Relaxed point defects in ZrSn2O6 (Pbcn)

Each is one defect in a periodic cell, named by the atoms that it adds and removes. Nearby atoms may have rearranged, and its site needn't be the most stable one. Unless it was free, the lattice is the bulk crystal's, which may come from another functional.

O in place of one Sn atom (O97Sn31Zr16, charge -4), loosely relaxed in r2SCAN:
144
Lattice="0 -11.4677 0 0 -5.7338 10.4882 -14.4812 0 0" pbc="T T T"
O -1.36 -9.203 0.331
O -5.885 -6.329 0.333
O -1.336 -3.48 0.346
O -5.907 -0.586 0.314
O -1.123 -0.636 0.343
O -10.935 -9.21 0.442
O -6.124 -9.212 0.389
O -1.1 -6.349 0.422
O -6.102 -3.485 0.399
O -10.764 -6.336 0.472
O -10.925 -3.468 0.504
O -10.757 -0.623 0.462
Sn -4.807 -10.51 1.233
Sn -2.421 -7.649 1.236
Sn -4.774 -4.765 1.234
Zr -7.242 -7.566 1.318
Sn -2.394 -1.893 1.254
Zr -7.23 -1.84 1.311
Sn -9.717 -10.49 1.436
Zr -14.457 -10.422 1.372
Sn -12.025 -7.683 1.439
Sn -9.674 -4.792 1.39
Zr -14.47 -4.719 1.362
Sn -12.016 -1.878 1.42
O -3.759 -12.12 2.113
O -3.576 -9.192 2.137
O -13.392 -8.995 2.056
O -3.701 -6.34 2.132
O -13.403 -12.106 2.192
O -8.292 -9.214 2.191
O -13.332 -6.285 2.219
O -8.323 -3.489 2.189
O -3.511 -3.474 2.153
O -8.471 -12.066 2.285
O -8.517 -6.297 2.3
O -13.127 -3.456 2.281
O -1.331 -10.942 2.889
O -10.767 -10.982 3.022
O -5.884 -10.857 2.966
O -10.845 -7.969 2.996
O -6.117 -7.971 3.021
O -1.401 -7.998 2.986
O -5.883 -5.114 2.955
O -1.104 -5.128 3.044
O -6.119 -2.262 3.033
O -1.31 -2.27 2.977
O -10.738 -5.108 3.11
O -10.918 -2.303 3.111
Sn -4.802 -12.439 3.865
Zr -7.25 -9.626 3.93
Sn -2.455 -9.571 3.852
Zr -14.38 -6.885 3.92
Sn -4.799 -6.679 3.858
Zr -7.266 -3.897 3.928
Sn -2.394 -3.829 3.874
Zr -14.44 -12.425 3.956
Sn -9.704 -12.369 3.98
Sn -9.713 -6.757 4.002
Sn -12.04 -3.849 3.994
O -13.993 -10.438 4.331
O -8.344 -13.705 4.802
O -3.517 -13.723 4.773
O -3.725 -10.866 4.764
O -8.277 -7.961 4.817
O -3.572 -7.992 4.77
O -13.357 -5.154 4.801
O -3.711 -5.105 4.764
O -13.163 -13.818 4.912
O -8.523 -10.875 4.936
O -8.567 -5.149 4.908
O -12.974 -11.168 5.117
O -13.327 -7.975 5.096
O -5.893 -12.08 5.591
O -1.448 -9.229 5.615
O -5.895 -6.325 5.585
O -1.127 -6.342 5.618
O -6.143 -3.479 5.647
O -1.338 -3.485 5.614
O -1.092 -12.093 5.675
O -6.115 -9.218 5.651
O -10.783 -6.313 5.713
O -10.94 -3.491 5.712
O -10.677 -12.155 5.791
O -10.771 -9.082 5.8
Sn -2.403 -13.375 6.495
Zr -7.282 -13.292 6.536
Sn -4.791 -10.504 6.489
Zr -14.383 -10.399 6.454
Sn -2.428 -7.632 6.471
Zr -14.439 -4.784 6.515
Sn -4.806 -4.759 6.485
Sn -12.046 -13.393 6.609
Sn -9.705 -10.475 6.613
Sn -12.009 -7.73 6.561
Zr -7.237 -7.587 6.556
Sn -9.685 -4.787 6.612
O -8.339 -14.955 7.437
O -3.534 -14.933 7.397
O -3.697 -12.077 7.383
O -3.56 -9.185 7.414
O -3.703 -6.33 7.38
O -13.128 -14.962 7.504
O -13.351 -12.1 7.471
O -8.285 -9.222 7.463
O -13.338 -6.359 7.459
O -8.565 -6.332 7.535
O -8.55 -12.033 7.557
O -13.138 -9.211 7.593
O -1.342 -13.704 8.23
O -5.885 -10.859 8.207
O -1.062 -10.802 8.227
O -1.343 -7.96 8.203
O -5.899 -5.12 8.205
O -1.091 -5.105 8.25
O -10.905 -13.74 8.308
O -6.144 -13.702 8.258
O -6.114 -7.97 8.278
O -10.754 -5.098 8.348
O -10.762 -10.841 8.378
O -10.957 -7.961 8.389
Sn -2.403 -15.293 9.105
Sn -4.799 -12.428 9.099
Sn -2.393 -9.548 9.092
Sn -4.781 -6.692 9.106
Zr -7.257 -15.35 9.18
Sn -12.051 -15.266 9.242
Zr -14.451 -12.43 9.172
Sn -9.692 -12.415 9.244
Zr -7.237 -9.623 9.178
Zr -14.433 -6.737 9.173
Sn -12.031 -9.533 9.281
Sn -9.677 -6.674 9.252
O -3.706 -16.581 9.997
O -3.539 -13.723 10.005
O -3.685 -10.854 9.994
O -3.524 -7.994 10.019
O -13.387 -16.549 10.068
O -8.329 -13.693 10.065
O -13.058 -13.628 10.054
O -13.385 -10.805 10.096
O -8.32 -7.969 10.066
O -8.585 -16.573 10.167
O -8.558 -10.86 10.161
O -13.124 -7.974 10.19

O in place of one Sn atom (O97Sn31Zr16, charge +1, atomic moments summing to 0.8 μB), loosely relaxed in r2SCAN:
144
Lattice="0 -11.4677 0 0 -5.7338 10.4882 -14.4812 0 0" pbc="T T T"
O -1.346 -9.18 0.306
O -5.914 -6.314 0.31
O -1.362 -3.461 0.3
O -5.925 -0.595 0.337
O -1.102 -6.336 0.388
O -6.16 -3.455 0.447
O -1.151 -0.614 0.401
O -10.984 -9.214 0.514
O -6.165 -9.213 0.452
O -10.773 -6.365 0.521
O -10.961 -3.478 0.486
O -10.788 -0.579 0.501
Sn -4.81 -10.508 1.245
Sn -2.43 -7.638 1.225
Sn -4.807 -4.773 1.23
Sn -2.471 -1.906 1.201
Sn -9.673 -10.474 1.335
Zr -14.463 -10.379 1.349
Zr -7.234 -7.543 1.309
Zr -0.022 -4.68 1.313
Zr -7.274 -1.823 1.329
Sn -12.112 -7.644 1.384
Sn -9.687 -4.77 1.403
Sn -12.054 -1.909 1.37
O -3.718 -12.076 2.139
O -3.535 -9.22 2.137
O -13.338 -9.019 2.145
O -3.722 -6.351 2.124
O -3.556 -3.471 2.135
O -13.384 -12.08 2.183
O -13.341 -6.25 2.192
O -8.36 -3.457 2.237
O -8.449 -9.176 2.257
O -8.572 -6.317 2.323
O -13.182 -3.402 2.319
O -8.725 -12.007 2.352
O -5.946 -10.879 2.949
O -5.908 -5.148 2.945
O -1.349 -2.32 2.889
O -6.163 -7.997 3.034
O -1.376 -7.994 2.957
O -1.103 -5.133 3.011
O -6.167 -2.23 3.04
O -1.047 -10.875 3.1
O -10.91 -7.966 3.098
O -10.754 -5.101 3.134
O -10.948 -2.254 3.105
O -11.164 -10.937 3.297
Zr -0.024 -12.629 3.819
Sn -2.425 -9.569 3.849
Sn -2.444 -3.867 3.839
Sn -4.806 -12.426 3.859
Zr -7.263 -9.624 3.949
Zr -14.405 -6.833 3.884
Sn -4.801 -6.715 3.851
Zr -7.215 -3.903 3.938
Sn -12.05 -3.824 4.01
Sn -9.68 -12.519 4.102
O -12.028 -10.201 4.051
Sn -9.645 -6.649 4.058
O -3.505 -13.718 4.734
O -12.962 -10.946 4.681
O -3.703 -10.864 4.751
O -3.542 -8.015 4.765
O -13.37 -5.109 4.819
O -3.708 -5.146 4.753
O -13.128 -13.719 4.911
O -8.317 -13.747 4.882
O -8.636 -10.879 4.898
O -8.34 -7.975 4.861
O -13.105 -7.938 4.913
O -8.551 -5.115 4.951
O -1.314 -3.441 5.525
O -5.906 -12.064 5.575
O -0.989 -12.069 5.592
O -1.302 -9.206 5.553
O -1.088 -6.357 5.609
O -5.9 -6.339 5.569
O -6.157 -9.229 5.653
O -10.758 -6.316 5.749
O -10.925 -3.455 5.722
O -6.106 -3.482 5.651
O -10.752 -12.088 5.797
O -10.723 -9.059 5.81
Sn -2.392 -13.357 6.442
Sn -4.796 -10.503 6.469
Sn -2.418 -7.626 6.456
Sn -4.782 -4.781 6.478
Zr -0.006 -4.741 6.516
Sn -12.058 -13.392 6.649
Zr -7.192 -13.33 6.589
Zr -0.011 -10.427 6.579
Sn -12.083 -7.604 6.597
Zr -7.225 -7.563 6.575
Sn -9.618 -10.559 6.691
Sn -9.668 -4.749 6.658
O -3.512 -14.935 7.356
O -13.371 -12.053 7.415
O -3.679 -12.068 7.356
O -3.528 -9.2 7.356
O -3.704 -6.346 7.379
O -8.318 -14.952 7.484
O -13.147 -14.947 7.513
O -13.088 -9.231 7.47
O -8.323 -9.225 7.483
O -13.388 -6.332 7.477
O -8.576 -6.333 7.546
O -8.543 -12.095 7.579
O -1.336 -13.694 8.177
O -5.894 -10.87 8.191
O -1.094 -10.798 8.211
O -1.328 -7.993 8.177
O -5.911 -5.141 8.182
O -10.928 -13.752 8.349
O -6.107 -13.735 8.304
O -10.957 -7.975 8.331
O -6.14 -7.993 8.296
O -1.118 -5.104 8.253
O -10.759 -10.869 8.38
O -10.763 -5.113 8.372
Sn -2.437 -15.28 9.089
Sn -4.777 -12.413 9.088
Sn -2.451 -9.534 9.076
Sn -4.813 -6.682 9.1
Zr -7.218 -15.366 9.193
Sn -12.069 -15.298 9.243
Zr -14.476 -12.475 9.174
Zr -7.228 -9.637 9.205
Sn -12.046 -9.548 9.234
Sn -9.683 -6.7 9.249
Zr -0.031 -6.717 9.206
Sn -9.689 -12.449 9.287
O -3.733 -16.575 9.994
O -3.542 -13.719 10
O -3.706 -10.843 9.991
O -3.568 -7.996 9.987
O -13.391 -16.565 10.085
O -13.102 -13.674 10.063
O -8.353 -13.742 10.105
O -13.399 -10.818 10.052
O -13.145 -7.993 10.137
O -8.364 -7.991 10.101
O -8.558 -16.626 10.168
O -8.576 -10.884 10.186

O in place of one Sn atom (O97Sn31Zr16, charge -1, atomic moments summing to 0.9 μB), loosely relaxed in r2SCAN:
144
Lattice="0 -11.4677 0 0 -5.7338 10.4882 -14.4812 0 0" pbc="T T T"
O -1.362 -9.2 0.338
O -5.916 -6.313 0.323
O -1.343 -3.464 0.332
O -5.929 -0.6 0.324
O -6.138 -9.216 0.417
O -1.103 -6.346 0.424
O -6.168 -3.462 0.43
O -1.143 -0.613 0.4
O -10.971 -9.214 0.472
O -10.787 -6.326 0.476
O -10.933 -3.438 0.453
O -10.785 -0.566 0.512
Sn -4.809 -10.516 1.238
Sn -2.433 -7.646 1.237
Sn -4.798 -4.758 1.226
Sn -2.43 -1.907 1.248
Sn -9.666 -10.435 1.347
Zr -7.231 -7.559 1.314
Zr -0.018 -4.715 1.341
Zr -7.275 -1.816 1.321
Zr -14.445 -10.385 1.383
Sn -12.081 -7.648 1.416
Sn -9.686 -4.763 1.366
Sn -12.073 -1.893 1.365
O -3.737 -12.09 2.137
O -3.567 -9.21 2.145
O -3.722 -6.346 2.119
O -3.555 -3.468 2.147
O -13.371 -12.069 2.196
O -8.329 -9.217 2.214
O -13.336 -9.015 2.153
O -13.343 -6.267 2.223
O -8.374 -3.446 2.22
O -8.695 -12.019 2.319
O -8.516 -6.264 2.292
O -13.13 -3.445 2.268
O -5.941 -10.892 2.943
O -10.789 -7.918 2.937
O -5.894 -5.134 2.941
O -1.148 -10.865 3.037
O -6.138 -7.987 3.036
O -1.404 -7.989 2.974
O -1.107 -5.122 3.04
O -1.346 -2.279 2.955
O -6.181 -2.237 3.037
O -10.738 -5.061 3.111
O -10.983 -2.186 3.116
O -10.729 -10.651 3.394
Sn -4.789 -6.695 3.849
Sn -4.811 -12.44 3.863
Zr -7.232 -9.623 3.945
Sn -2.454 -9.565 3.859
Zr -14.41 -6.863 3.91
Zr -7.24 -3.932 3.916
Sn -2.422 -3.827 3.856
Zr -14.455 -12.439 3.965
Sn -9.671 -6.682 3.988
Sn -12.069 -3.827 3.997
Sn -9.642 -12.514 4.074
O -11.443 -9.739 4.175
O -3.558 -13.743 4.768
O -3.744 -10.855 4.752
O -8.341 -7.993 4.831
O -3.567 -8.006 4.776
O -13.363 -5.137 4.825
O -3.709 -5.129 4.752
O -13.162 -13.786 4.922
O -8.328 -13.783 4.864
O -13.439 -10.995 4.893
O -8.518 -10.944 4.932
O -8.565 -5.156 4.932
O -13.223 -7.958 4.996
O -10.81 -9.312 5.445
O -5.901 -12.087 5.591
O -1.371 -9.209 5.569
O -1.112 -6.351 5.626
O -5.909 -6.339 5.563
O -6.131 -3.511 5.642
O -1.365 -3.479 5.594
O -1.165 -12.095 5.661
O -6.147 -9.226 5.666
O -10.749 -6.392 5.731
O -10.938 -3.487 5.709
O -10.728 -12.133 5.765
Sn -2.447 -13.385 6.49
Sn -4.8 -10.508 6.49
Zr -14.433 -10.444 6.46
Zr -7.247 -7.562 6.547
Sn -2.419 -7.643 6.468
Sn -4.789 -4.79 6.477
Zr -0.014 -4.743 6.514
Sn -12.076 -13.392 6.626
Zr -7.198 -13.356 6.571
Sn -9.603 -10.611 6.649
Sn -12.128 -7.604 6.585
Sn -9.686 -4.784 6.634
O -3.554 -14.945 7.399
O -3.725 -12.081 7.388
O -8.36 -9.234 7.442
O -3.542 -9.201 7.391
O -3.711 -6.358 7.378
O -13.149 -14.957 7.509
O -8.33 -14.98 7.468
O -13.366 -12.091 7.463
O -13.064 -9.235 7.481
O -13.39 -6.321 7.49
O -8.579 -6.337 7.548
O -8.541 -12.123 7.574
O -1.358 -13.721 8.217
O -5.915 -10.863 8.204
O -1.332 -7.984 8.195
O -5.908 -5.15 8.187
O -10.924 -13.755 8.319
O -6.127 -13.734 8.297
O -10.756 -10.862 8.326
O -1.095 -10.838 8.261
O -10.928 -8.009 8.255
O -6.155 -7.982 8.277
O -1.127 -5.106 8.258
O -10.784 -5.123 8.357
Sn -2.434 -15.288 9.114
Sn -4.799 -12.419 9.109
Sn -2.41 -9.555 9.091
Sn -4.8 -6.703 9.103
Zr -7.226 -15.378 9.184
Sn -12.084 -15.279 9.24
Zr -0.009 -12.448 9.163
Sn -12.046 -9.553 9.226
Zr -7.242 -9.614 9.184
Sn -9.711 -6.696 9.245
Zr -0.035 -6.706 9.209
Sn -9.697 -12.456 9.272
O -3.729 -16.589 9.998
O -3.552 -13.722 10.016
O -3.713 -10.842 9.996
O -3.546 -8.003 10.012
O -13.402 -16.55 10.085
O -13.087 -13.65 10.075
O -8.354 -13.738 10.101
O -8.584 -10.865 10.141
O -13.387 -10.804 10.076
O -13.114 -7.962 10.105
O -8.373 -7.977 10.085
O -8.571 -16.619 10.162

O in place of one Sn atom (O97Sn31Zr16, charge -3, atomic moments summing to 0.9 μB), loosely relaxed in r2SCAN:
144
Lattice="0 -11.4677 0 0 -5.7338 10.4882 -14.4812 0 0" pbc="T T T"
O -1.357 -9.21 0.331
O -5.896 -6.341 0.314
O -1.356 -3.49 0.311
O -5.898 -0.598 0.32
O -10.95 -9.218 0.449
O -6.127 -9.215 0.386
O -1.097 -6.354 0.407
O -6.114 -3.498 0.389
O -1.14 -0.648 0.351
O -10.775 -6.338 0.479
O -10.943 -3.473 0.519
O -10.76 -0.623 0.463
Sn -4.808 -10.51 1.226
Sn -2.42 -7.651 1.233
Sn -4.798 -4.788 1.219
Sn -2.455 -1.919 1.184
Zr -7.246 -7.567 1.319
Zr -14.474 -4.709 1.343
Zr -7.237 -1.847 1.307
Sn -9.725 -10.493 1.444
Zr -14.442 -10.417 1.362
Sn -9.68 -4.791 1.398
Sn -12.015 -1.867 1.426
Sn -12.021 -7.685 1.452
O -3.719 -12.101 2.116
O -3.547 -9.217 2.134
O -13.386 -9.011 2.101
O -3.709 -6.354 2.129
O -3.543 -3.487 2.13
O -13.429 -12.117 2.204
O -8.297 -9.217 2.19
O -13.341 -6.278 2.206
O -8.327 -3.487 2.194
O -8.46 -12.062 2.288
O -8.519 -6.296 2.302
O -13.171 -3.419 2.321
O -5.892 -5.131 2.949
O -1.367 -2.319 2.898
O -10.772 -10.991 3.031
O -5.874 -10.86 2.962
O -1.181 -10.92 3.02
O -10.847 -7.972 3.005
O -6.122 -7.985 3.016
O -1.394 -7.997 2.984
O -1.122 -5.127 3.013
O -6.114 -2.273 3.024
O -10.753 -5.099 3.116
O -10.904 -2.31 3.101
Zr -0.08 -12.593 3.866
Sn -4.802 -12.443 3.851
Zr -7.25 -9.636 3.927
Sn -2.442 -9.57 3.857
Zr -14.392 -6.858 3.915
Sn -4.813 -6.695 3.855
Zr -7.262 -3.903 3.926
Sn -2.441 -3.867 3.854
Sn -9.693 -12.373 3.975
Sn -9.717 -6.749 3.992
Sn -12.035 -3.819 4
O -13.684 -10.614 4.513
O -3.511 -13.731 4.749
O -8.341 -13.709 4.798
O -3.705 -10.879 4.756
O -8.302 -7.976 4.816
O -3.565 -8.002 4.764
O -13.38 -5.089 4.806
O -3.723 -5.129 4.766
O -13.099 -13.638 4.88
O -8.519 -10.876 4.946
O -8.577 -5.153 4.905
O -13.323 -7.935 5.089
O -12.601 -10.707 5.324
O -1.299 -3.443 5.538
O -5.891 -12.084 5.576
O -1.059 -12.09 5.637
O -6.121 -9.218 5.643
O -1.396 -9.222 5.598
O -5.907 -6.327 5.577
O -1.137 -6.323 5.619
O -6.146 -3.479 5.644
O -10.78 -6.326 5.721
O -10.959 -3.488 5.723
O -10.631 -12.177 5.81
O -10.841 -9.127 5.837
Sn -2.392 -13.372 6.472
Zr -7.281 -13.29 6.534
Sn -4.798 -10.512 6.469
Zr -14.404 -10.367 6.531
Zr -7.245 -7.586 6.55
Sn -2.433 -7.628 6.461
Zr -14.464 -4.777 6.534
Sn -4.82 -4.761 6.484
Sn -12.027 -13.377 6.63
Sn -9.691 -10.485 6.625
Sn -12.023 -7.705 6.587
Sn -9.686 -4.787 6.613
O -8.351 -14.945 7.434
O -3.513 -14.947 7.368
O -13.373 -12.078 7.434
O -3.691 -12.084 7.366
O -3.551 -9.2 7.377
O -3.718 -6.336 7.37
O -13.142 -14.934 7.5
O -8.303 -9.215 7.46
O -13.346 -6.336 7.466
O -8.565 -6.327 7.537
O -8.534 -12.021 7.582
O -13.199 -9.137 7.655
O -6.143 -13.713 8.248
O -1.331 -13.716 8.208
O -5.881 -10.865 8.192
O -1.08 -10.82 8.222
O -1.356 -7.973 8.191
O -5.913 -5.12 8.2
O -10.911 -13.737 8.327
O -6.128 -7.982 8.267
O -10.765 -5.104 8.343
O -1.101 -5.115 8.259
O -10.781 -10.85 8.374
O -10.961 -7.956 8.397
Sn -2.413 -15.296 9.101
Sn -4.801 -12.438 9.083
Sn -2.422 -9.565 9.069
Sn -4.81 -6.689 9.089
Sn -12.055 -15.277 9.242
Zr -7.268 -15.346 9.182
Zr -14.45 -12.456 9.174
Zr -7.239 -9.639 9.173
Zr -14.45 -6.765 9.184
Sn -9.693 -12.412 9.259
Sn -12.028 -9.528 9.29
Sn -9.671 -6.672 9.257
O -3.712 -16.591 9.988
O -3.536 -13.729 9.997
O -3.691 -10.871 9.984
O -3.562 -8.014 9.977
O -13.387 -16.566 10.071
O -8.338 -13.7 10.072
O -13.076 -13.647 10.075
O -13.389 -10.816 10.081
O -8.324 -7.976 10.062
O -8.591 -16.569 10.175
O -8.571 -10.854 10.168
O -13.138 -7.979 10.217

Zr in place of one O atom (O95Sn32Zr17, charge +2), loosely relaxed in r2SCAN:
144
Lattice="0 -11.4677 0 0 -5.7338 10.4882 -14.4812 0 0" pbc="T T T"
O -1.374 -9.094 0.22
O -5.849 -6.311 0.327
O -11.079 -9.184 0.371
O -6.106 -9.202 0.42
O -1.138 -6.33 0.405
O -10.94 -3.608 0.444
O -6.109 -3.497 0.403
O -1.349 -3.45 0.353
O -5.892 -0.601 0.356
O -1.13 -0.59 0.431
O -10.726 -6.352 0.453
O -10.941 -0.789 0.469
Sn -4.8 -10.509 1.247
Sn -2.475 -7.603 1.229
Sn -4.77 -4.765 1.235
Zr -0.37 -10.346 1.337
Sn -12.085 -7.533 1.33
Zr -0.072 -4.754 1.319
Zr -7.175 -1.921 1.309
Sn -2.454 -1.916 1.259
Zr -7.136 -7.509 1.355
Sn -9.614 -4.823 1.381
Sn -12.089 -2.223 1.369
Zr -11.892 -10.72 1.521
Sn -9.248 -10.457 1.55
O -13.263 -9.212 2.026
O -3.489 -9.229 2.118
O -13.291 -12.112 2.208
O -3.7 -12.07 2.155
O -13.423 -6.366 2.238
O -3.674 -6.309 2.165
O -8.328 -3.513 2.243
O -3.532 -3.472 2.159
O -8.071 -9.115 2.315
O -8.528 -6.33 2.327
O -8.457 -12.191 2.401
O -13.172 -3.577 2.374
O -1.28 -8.101 2.875
O -5.893 -5.158 2.926
O -1.312 -2.282 2.944
O -5.881 -10.861 2.969
O -10.948 -7.953 3.016
O -1.17 -10.896 3.087
O -6.023 -7.974 3.073
O -1.122 -5.172 3.067
O -10.752 -5.113 3.099
O -6.106 -2.298 3.057
O -10.969 -2.219 3.113
Sn -4.813 -12.43 3.867
Sn -2.472 -9.538 3.892
Sn -4.767 -6.654 3.888
Sn -2.425 -3.832 3.862
Zr -0.026 -12.511 4.01
Zr -14.471 -6.83 3.963
Sn -9.68 -6.71 4.012
Zr -7.212 -3.954 3.952
Sn -9.577 -12.561 4.059
Zr -7.101 -9.592 4.054
Sn -12.031 -3.887 4.074
Sn -11.889 -9.68 4.165
O -3.532 -13.719 4.75
O -8.642 -10.83 4.811
O -3.718 -10.847 4.783
O -3.5 -7.954 4.772
O -3.692 -5.11 4.786
O -13.137 -13.758 4.903
O -8.307 -13.801 4.901
O -13.471 -10.904 4.888
O -13.09 -8.065 4.905
O -8.316 -7.976 4.867
O -13.37 -5.179 4.868
O -8.569 -5.158 4.953
O -10.78 -12.026 5.646
O -5.945 -12.004 5.562
O -1.329 -9.151 5.563
O -5.909 -6.295 5.576
O -1.332 -3.453 5.566
O -1.141 -12.081 5.668
O -6.064 -9.137 5.737
O -1.092 -6.358 5.675
O -10.791 -6.307 5.727
O -6.105 -3.476 5.664
O -10.918 -3.438 5.736
O -10.873 -9.145 5.843
Sn -2.462 -13.37 6.464
Sn -4.782 -10.496 6.512
Sn -2.434 -7.626 6.51
Sn -4.808 -4.781 6.495
Zr -0.035 -4.718 6.544
Sn -12.05 -13.306 6.594
Zr -7.173 -13.34 6.585
Sn -9.617 -10.507 6.629
Zr -0.023 -10.406 6.553
Zr -7.247 -7.506 6.592
Sn -12.04 -7.603 6.66
Sn -9.672 -4.76 6.66
O -3.562 -14.927 7.359
O -3.718 -12.074 7.377
O -8.305 -9.209 7.446
O -3.515 -9.189 7.402
O -3.69 -6.321 7.408
O -13.177 -14.891 7.455
O -8.329 -14.95 7.499
O -8.553 -12.081 7.497
O -13.379 -12.047 7.454
O -13.149 -9.184 7.521
O -13.362 -6.315 7.518
O -8.607 -6.326 7.582
O -1.368 -13.73 8.164
O -5.896 -10.865 8.206
O -1.318 -7.971 8.226
O -5.907 -5.139 8.207
O -10.928 -13.696 8.279
O -6.116 -13.723 8.307
O -10.742 -10.888 8.319
O -1.127 -10.828 8.276
O -6.143 -7.96 8.306
O -1.069 -5.091 8.326
O -10.974 -7.99 8.39
O -10.788 -5.102 8.385
Sn -2.487 -15.279 9.048
Sn -12.11 -15.199 9.126
Zr -0.053 -12.464 9.137
Sn -4.786 -12.406 9.102
Sn -2.431 -9.536 9.121
Sn -4.8 -6.684 9.121
Zr -7.218 -15.352 9.205
Sn -9.628 -12.454 9.234
Sn -12.055 -9.628 9.198
Zr -7.234 -9.613 9.165
Zr -14.47 -6.757 9.201
Sn -9.701 -6.702 9.291
O -3.697 -16.584 10.012
O -3.557 -13.719 10.001
O -3.679 -10.851 10.01
O -3.535 -7.982 10.022
O -8.333 -13.739 10.148
O -13.153 -13.629 10.066
O -13.395 -10.856 10.104
O -8.526 -10.901 10.146
O -8.37 -8.008 10.111
O -8.524 -16.664 10.197
O -13.309 -16.532 10.249
O -13.204 -8.085 10.158

Zr in place of one O atom (O95Sn32Zr17, charge +4), loosely relaxed in r2SCAN:
144
Lattice="0 -11.4677 0 0 -5.7338 10.4882 -14.4812 0 0" pbc="T T T"
O -1.286 -9.18 0.315
O -5.901 -6.373 0.34
O -1.387 -3.461 0.268
O -1.123 -0.694 0.336
O -5.892 -0.63 0.346
O -6.124 -9.217 0.411
O -1.017 -6.362 0.417
O -6.122 -3.509 0.4
O -10.938 -9.243 0.537
O -10.786 -6.367 0.518
O -10.988 -3.517 0.503
O -10.762 -0.631 0.471
Zr -14.46 -10.627 1.055
Zr -14.41 -4.605 1.145
Sn -4.84 -10.523 1.23
Sn -2.384 -7.606 1.239
Sn -4.834 -4.816 1.238
Sn -2.533 -1.91 1.17
Sn -9.603 -10.534 1.35
Zr -7.256 -7.58 1.336
Zr -7.235 -1.906 1.29
Sn -9.696 -4.799 1.42
Sn -12.025 -1.913 1.387
Sn -12.008 -7.666 1.481
O -13.307 -9.234 2.119
O -3.48 -9.212 2.087
O -3.615 -3.444 2.1
O -13.412 -12.105 2.247
O -3.671 -12.028 2.182
O -8.327 -9.227 2.215
O -3.673 -6.348 2.153
O -8.356 -3.513 2.227
O -8.468 -12.067 2.273
O -8.621 -6.374 2.322
O -13.385 -6.317 2.261
O -13.192 -3.412 2.385
O -5.919 -5.179 2.939
O -1.167 -4.922 2.878
O -1.443 -2.223 2.883
O -10.645 -10.99 3.035
O -5.845 -10.843 2.993
O -6.106 -8.015 3.028
O -6.155 -2.302 3.031
O -0.976 -10.715 3.137
O -1.288 -7.849 3.05
O -10.821 -5.152 3.131
O -10.88 -2.262 3.075
O -11.038 -8.128 3.223
Zr -14.345 -9.033 3.801
Sn -4.818 -6.699 3.849
Sn -2.555 -3.775 3.82
Zr -0.08 -12.703 3.888
Sn -4.88 -12.477 3.859
Sn -2.7 -9.668 3.859
Zr -7.239 -9.621 3.941
Zr -7.259 -3.959 3.941
Sn -9.546 -12.478 3.971
Sn -9.732 -6.768 4.024
Zr -0.003 -6.084 3.998
Sn -11.945 -3.732 4.041
Sn -11.781 -10.075 4.345
O -3.527 -8.021 4.749
O -3.701 -5.14 4.747
O -3.565 -13.721 4.775
O -3.723 -10.992 4.847
O -8.339 -8.007 4.84
O -8.341 -13.778 4.86
O -13.046 -13.55 4.905
O -8.563 -10.886 4.926
O -13.33 -7.75 4.918
O -8.609 -5.177 4.91
O -13.369 -4.821 5.013
O -1.26 -9.27 5.44
O -1.265 -3.336 5.428
O -5.94 -12.089 5.586
O -1.016 -12.018 5.628
O -10.859 -11.906 5.623
O -5.889 -6.339 5.564
O -6.13 -3.504 5.64
O -6.12 -9.224 5.655
O -10.841 -6.289 5.709
O -1.17 -6.213 5.686
O -10.828 -9.114 5.849
O -10.901 -3.38 5.766
Sn -2.442 -7.61 6.444
Sn -2.434 -13.356 6.462
Sn -4.871 -10.548 6.519
Sn -4.805 -4.78 6.473
Zr -7.232 -13.362 6.578
Sn -12.071 -7.58 6.621
Zr -7.232 -7.573 6.553
Sn -9.666 -4.775 6.623
Sn -12 -13.299 6.665
Sn -9.583 -10.507 6.681
Zr -0.104 -4.503 6.768
Zr -0.184 -10.464 6.88
O -3.475 -14.982 7.347
O -3.484 -9.269 7.295
O -3.697 -12.103 7.405
O -13.417 -12.024 7.446
O -3.706 -6.36 7.381
O -13.443 -6.296 7.432
O -8.335 -14.974 7.468
O -8.587 -12.106 7.539
O -13.163 -9.175 7.497
O -8.307 -9.209 7.482
O -8.602 -6.366 7.51
O -13.125 -14.834 7.61
O -1.257 -8.219 8.042
O -1.214 -13.918 8.071
O -5.907 -10.912 8.231
O -5.908 -5.143 8.18
O -6.106 -13.76 8.274
O -10.764 -10.882 8.336
O -6.126 -8.016 8.27
O -10.764 -5.132 8.33
O -10.92 -13.696 8.358
O -1.237 -11.005 8.397
O -11.028 -7.948 8.377
O -1.151 -5.213 8.365
Sn -2.478 -15.321 9.122
Sn -4.811 -12.471 9.123
Sn -2.549 -9.588 9.095
Zr -14.469 -6.916 9.071
Sn -4.853 -6.685 9.079
Zr -7.237 -15.361 9.187
Zr -14.433 -12.663 9.235
Sn -12.003 -9.576 9.226
Zr -7.239 -9.644 9.198
Sn -9.667 -6.715 9.235
Sn -11.952 -15.293 9.271
Sn -9.656 -12.43 9.294
O -3.551 -7.981 9.926
O -13.307 -16.684 9.977
O -3.717 -16.618 10.024
O -3.458 -13.709 9.993
O -13.371 -10.899 9.974
O -3.725 -10.901 10.028
O -8.561 -16.636 10.124
O -8.339 -13.742 10.092
O -8.359 -8.019 10.073
O -13.073 -13.768 10.201
O -8.584 -10.883 10.188
O -13.229 -8.125 10.223
